Relaxed structures from a DFT study of a free-standing (10-10) film of 12 cation layers cut from α (corundum, R-3c) Al2O3; indexed on a 4.8 × 4.8 × 13.0 Å cell, in-plane lattice relaxed, with areas as cut, bare

They can include metastable forms, forms that only their symmetry keeps from distorting, and reference structures, such as a clean host or a free molecule. Many lattices were held, and may come from another functional. Learned potentials proposed many of the starting structures, and made any amorphous part.

A film (48 Al and 72 O atoms), relaxed in r2SCAN+rVV10 with the lattice free:
120
Lattice="4.7171 0.0001 0 0.0002 12.8037 0 0 0 30.8" pbc="T T F"
O 2.846 2.724 7.015
O 1.873 9.126 7.017
O 1.431 5.746 7.541
O 3.29 12.148 7.541
Al 2.474 1.109 7.641
Al 2.246 7.51 7.641
Al 2.336 4.177 7.825
Al 2.385 10.579 7.825
O 0.733 1.075 7.99
O 3.987 7.477 7.989
Al 0.147 6.106 8.934
Al 4.574 12.507 8.933
O 3.465 4.986 8.951
O 1.257 11.388 8.951
O 3.304 1.205 9.241
O 1.417 7.606 9.241
Al 0.107 2.269 9.306
O 1.533 3.361 9.26
Al 4.615 8.671 9.306
O 3.189 9.763 9.26
O 0.813 1.088 10.512
Al 2.453 4.537 10.51
O 3.909 7.489 10.512
Al 2.269 10.939 10.51
O 3.842 3.165 10.624
O 0.826 5.424 10.607
O 0.88 9.567 10.623
O 3.896 11.826 10.607
Al 2.415 1.906 10.677
Al 2.307 8.307 10.677
O 1.679 3.224 11.837
O 3.044 9.626 11.837
Al 0.006 0.242 11.905
O 3.318 5.339 11.922
Al 0 6.644 11.905
O 1.405 11.741 11.922
Al 0.046 4.037 11.956
Al 4.677 10.439 11.956
O 3.104 1.07 12.113
O 1.62 7.471 12.113
O 0.744 5.325 13.197
O 3.98 11.726 13.197
O 0.919 1.066 13.326
Al 2.376 6.16 13.328
O 3.805 7.468 13.326
Al 2.347 12.562 13.328
Al 2.373 2.382 13.353
O 4.014 3.21 13.45
Al 2.352 8.784 13.353
O 0.711 9.612 13.45
O 3.088 1.066 14.605
O 1.636 7.467 14.605
Al 0.012 1.885 14.713
O 1.454 3.2 14.72
Al 0.007 4.507 14.697
Al 4.713 8.287 14.713
O 3.271 9.602 14.72
Al 0.001 10.909 14.697
O 3.087 5.334 14.817
O 1.638 11.736 14.817
O 3.997 3.196 15.983
O 0.729 9.598 15.983
Al 2.371 0.244 16.087
Al 2.36 4.024 16.103
O 0.913 5.33 16.081
Al 2.355 6.646 16.087
Al 2.366 10.426 16.103
O 3.813 11.733 16.081
O 0.73 1.064 16.195
O 3.995 7.465 16.195
O 3.07 5.321 17.351
Al 4.711 6.148 17.448
O 1.656 11.723 17.351
Al 0.015 12.55 17.448
O 3.279 1.063 17.474
Al 4.707 2.37 17.473
O 1.447 7.465 17.474
Al 0.019 8.772 17.472
O 1.623 3.206 17.603
O 3.104 9.608 17.603
O 0.747 1.059 18.688
O 3.98 7.461 18.688
Al 2.321 4.494 18.845
Al 2.407 10.896 18.845
Al 2.367 1.887 18.895
O 3.765 3.192 18.878
Al 2.36 8.289 18.895
O 0.962 9.593 18.878
O 0.687 5.307 18.963
O 4.04 11.709 18.963
Al 0.06 0.223 20.123
Al 4.668 6.625 20.123
O 1.54 3.107 20.193
O 3.241 5.366 20.177
O 3.187 9.509 20.193
O 1.486 11.768 20.177
O 3.175 1.041 20.288
Al 4.63 3.994 20.29
O 1.553 7.443 20.288
Al 0.097 10.396 20.29
O 0.834 5.17 21.54
Al 2.26 6.262 21.494
O 3.894 11.571 21.54
Al 2.468 12.664 21.495
O 0.949 0.925 21.559
O 3.779 7.327 21.559
O 3.619 3.545 21.849
O 1.109 9.946 21.849
Al 2.219 2.425 21.866
Al 2.509 8.827 21.867
O 3.096 1.054 22.811
O 1.633 7.456 22.81
Al 0.031 4.354 22.975
Al 4.698 10.756 22.975
Al 0.12 1.021 23.159
Al 4.609 7.422 23.159
O 0.936 2.785 23.259
O 3.793 9.187 23.259
O 4.238 5.807 23.785
O 0.495 12.209 23.782
